Orthorhombic V3FeMn2Ge2N2 from first principles

V3FeMn2Ge2N2 was modelled from Fe2MnGeN (I4/mcm; itself a constructed crystal) by replacing 75% of the Fe by V in an ordered pattern.

Method
VASP relaxed the cell in PBEsol, with PBE PAW potentials (N, V_sv, Mn_pv, Fe, Ge_d), a 520 eV cutoff, Gaussian smearing of 0.1 eV. That geometry also served for r2SCAN (VASP). A copy was also relaxed with the machine-learned potential SevenNet-0.

Computing times, on virtual CPUs of a shared AMD EPYC server
Method | k-points | One run
PBEsol (VASP) | 8×8×8 | not given
r2SCAN (VASP) | 8×8×8 | not given
SevenNet-0 | n/a | under 1 s on 1 CPU
PBEsol+DMFT (w2dynamics) | 8×8×8 | 14 min on 16 CPUs
One run is the wall time to compute the 10-atom cell from scratch, at fixed geometry with those k-points, plus any analysis of its bands, orbitals and charges, which differs between methods. DMFT's k-points and times are for primitive cells, which can have fewer atoms, and one run covers its bands and all the iterations of its loop.

The formation energy's elemental references include antiferromagnetic fcc Mn. The density of states is a broadened average over interpolated bands, and can be 20% or more from the value at the Fermi level itself. The spins were started parallel, and another order may lie lower.

Properties
Property | Method and value
Formation energy (eV/atom) | SevenNet-0 gives −0.514
Spin moment per atom (μB) | r2SCAN gives 0.64
Volume per atom (Å³) | SevenNet-0 gives 11.35
Density of states within 0.4 eV of E_F (states/eV per atom) | r2SCAN gives 0.62

Dynamical mean-field theory (PBEsol+DMFT in w2dynamics; U = 7.2 eV and J = 0.82 eV on Fe d; U = 6.8 eV and J = 0.76 eV on Mn d; U = 5.8 eV and J = 0.64 eV on V d; a static U of 6 eV on N p) describes the paramagnet at 600 K. Such results depend on U and J, and some true Mott insulators stay metals. The paramagnet is a metal whose quasiparticles are damped, so its mass enhancement is rough. It has a mass enhancement of 2.5 and unscreened d moments of up to 1.6 μB.

Stability
At 0 K, SevenNet-0 finds it unstable, with imaginary vibration at the zone centre (down to 55i cm⁻¹). Its PBEsol energy of mixing from Fe2MnGeN and V2MnGeN in the I4/mcm structure is −4 meV/atom.

Structure
The crystal is orthorhombic (Fmm2). Its primitive cell in POSCAR format:
V3FeMn2Ge2N2
1.0
-2.6518 2.6518 3.8363
2.6518 -2.6518 3.8363
2.7385 2.7385 -3.8363
N Mn V Fe Ge
2 2 3 1 2
Direct
0.0115 0.9936 0.0051
0.4936 0.5115 0.0051
0.2303 0.2303 0.9606
0.7303 0.7303 0.9606
0.7353 0.2353 0.9706
0.2193 0.2823 0.5016
0.7823 0.7193 0.5016
0.3033 0.8033 0.1066
0.7407 0.2407 0.4941
0.2534 0.7534 0.4941